Relaxed surfaces of Ba2YTaO6 (Fm-3m)

Miller indices refer to the conventional cell with roughly a = 8.4 Å. A slab's termination, or an adsorbate's site, needn't be the most stable one. Unless it was free, the lattice is the bulk crystal's, which may come from another functional.

A (100) slab (6 Ba, 18 O, 3 Ta and 3 Y atoms), relaxed in r2SCAN with the first 10 atoms held:
30
Lattice="5.9808 0 0 0 5.9808 0 0 0 26.4936" pbc="T T F"
Ta 0 0 12.129
O 1.41 1.41 12.129
O 4.571 1.41 12.129
Y 2.99 2.99 12.129
O 1.41 4.571 12.129
O 4.571 4.571 12.129
O 0 0 14.123
Ba 2.99 0 14.244
Ba 0 2.99 14.244
O 2.99 2.99 14.365
Y 0 0 7.891
O 1.6 1.6 7.964
O 4.381 1.6 7.964
O 1.6 4.381 7.964
O 4.381 4.381 7.964
Ta 2.99 2.99 8.087
Ba 2.99 0 9.918
Ba 0 2.99 9.918
O 2.99 2.99 9.941
O 0 0 10.076
Y 0 0 16.415
O 1.581 1.581 16.377
O 4.4 1.581 16.377
Ta 2.99 2.99 16.396
O 1.581 4.4 16.377
O 4.4 4.4 16.377
Ba 2.99 0 18.312
Ba 0 2.99 18.312
O 2.99 2.99 18.358
O 0 0 18.582

A (210) slab (12 Ba, 36 O, 6 Ta and 6 Y atoms), relaxed in r2SCAN:
60
Lattice="8.4581 0 0 -4.229 9.4564 0 0 0 27.1477" pbc="T T F"
Ba 6.182 3.093 8.145
O 0.189 7.682 8.293
O 6.278 0.278 8.541
O 4.562 4.993 8.906
O -1.929 9.384 8.898
Y 0.026 0.121 9.013
O -0.262 4.487 8.976
Ta 0.06 9.386 9.04
O 4.307 1.892 9.463
Ba 2.061 6.343 9.519
Ba -2.019 6.571 9.738
O -0.008 1.86 10.118
O 4.089 8.212 10.583
Ta -0.013 3.812 10.731
Y 4.171 3.797 10.667
O 1.952 3.9 10.796
O 0.195 8.867 10.813
O 6.436 3.633 10.918
O -0.07 5.662 11.467
Ba 2.112 1.006 11.75
Ba 6.359 1.041 11.803
O 4.264 5.691 11.929
O -2.234 7.694 12.426
Ta 4.232 7.535 12.58
O 4.098 2.567 12.715
O 0.072 3.055 12.657
Y 0.005 7.547 12.65
O 2.252 7.542 12.673
O -4.227 9.452 13.25
Ba 2.116 4.744 13.58
Ba 6.342 4.712 13.568
O 4.227 0.005 13.898
O 4.36 6.889 14.433
Y -0.005 1.909 14.497
O 6.206 1.914 14.475
O -0.072 6.401 14.491
Ta 4.226 1.921 14.568
O 2.234 1.762 14.722
O 4.194 3.765 15.219
Ba 2.099 8.415 15.345
Ba -2.112 8.45 15.398
O 0.07 3.794 15.68
O 2.022 5.823 16.229
O -0.195 0.589 16.334
O -1.952 5.557 16.352
Ta 0.013 5.645 16.417
Y 4.287 5.66 16.481
O 4.369 1.244 16.565
O 0.008 7.596 17.03
Ba 2.019 2.886 17.409
Ba 6.397 3.113 17.628
O 4.151 7.565 17.684
Ta 8.398 0.07 18.108
Y -0.026 9.336 18.135
O 1.929 0.072 18.249
O 3.896 4.464 18.241
O 0.262 4.969 18.172
O 2.18 9.179 18.606
O -0.189 1.775 18.855
Ba 2.276 6.363 19.002

A (311) slab (10 Ba, 30 O, 5 Ta and 5 Y atoms), relaxed in r2SCAN with the first 16 atoms held:
50
Lattice="5.9808 0 0 -2.9904 9.918 0 0 0 28.551" pbc="T T F"
Ta 0 3.607 12.399
Ba 0 0 13.037
O -1.41 4.882 13
O 1.41 4.882 13
O 0 9.866 13.146
Y 2.99 6.311 13.674
O 0 2.756 14.203
Ba 2.99 2.705 14.312
O -1.41 7.741 14.348
O 1.41 7.741 14.348
Ta 0 9.016 14.95
O 1.581 0.373 15.551
O 4.4 0.373 15.551
Ba 0 5.41 15.587
O 2.99 5.358 15.697
Y 0 1.803 16.225
O 0.116 3.745 7.644
Ba 0.073 9.23 8.118
O 2.914 9.178 8.198
Y -0.009 5.479 8.618
O 3.087 1.534 9.041
Ba 0.017 1.84 9.058
O -1.668 6.764 9.201
O 1.518 6.877 9.264
Ta 2.995 8.146 9.775
O -1.497 9.254 10.528
O -0.018 4.485 10.589
Ba 2.992 4.619 10.582
O 1.6 9.298 10.653
Y 3.008 0.934 11.074
O 3.01 7.149 11.667
Ba 0.009 7.258 11.694
O 1.412 2.344 11.832
O 4.544 2.361 11.875
Ba 2.995 7.964 16.668
O 0.022 8.176 16.844
O 4.433 3.245 16.898
O 1.569 3.198 16.987
Ta 2.991 4.512 17.632
Ba 2.985 1.026 18.004
O 1.52 5.75 18.186
O -1.537 5.799 18.155
O -0.085 0.902 18.284
Y 0.003 7.27 18.756
O 3.129 3.46 19.207
Ba -0.095 3.496 19.371
O -1.446 8.82 19.545
O 1.444 8.757 19.661
Ta 2.977 9.797 19.848
O 0.013 1.257 21.016

A (110) slab (8 Ba, 24 O, 4 Ta and 4 Y atoms), relaxed in r2SCAN:
40
Lattice="5.9808 0 0 0 8.4581 0 0 0 27.5904" pbc="T T F"
O 1.47 0 8.131
O 4.511 0 8.131
Ta 2.99 0 9.182
Ba 0 1.792 9.349
Ba 0 6.667 9.349
O 2.99 2.048 9.368
Y 2.99 4.229 9.447
O 2.99 6.411 9.368
O 1.366 4.229 10.732
O 4.615 4.229 10.732
O 1.597 0 10.86
O 4.384 0 10.86
Ba 2.99 2.012 12.24
Ba 2.99 6.446 12.24
O 0 2.244 12.254
Ta 0 4.229 12.255
O 0 6.214 12.254
Y 0 0 12.381
O 1.431 4.229 13.58
O 4.549 4.229 13.58
O 1.559 0 14.01
O 4.422 0 14.01
Y 2.99 4.229 15.21
Ta 2.99 0 15.336
O 2.99 1.985 15.336
O 2.99 6.473 15.336
Ba 0 2.217 15.351
Ba 0 6.241 15.351
O 1.394 4.229 16.73
O 4.587 4.229 16.73
O 1.625 0 16.859
O 4.356 0 16.859
Y 0 0 18.144
O 0 2.181 18.223
Ba 2.99 2.438 18.241
Ba 2.99 6.021 18.241
O 0 6.277 18.223
Ta 0 4.229 18.409
O 1.521 4.229 19.459
O 4.46 4.229 19.459
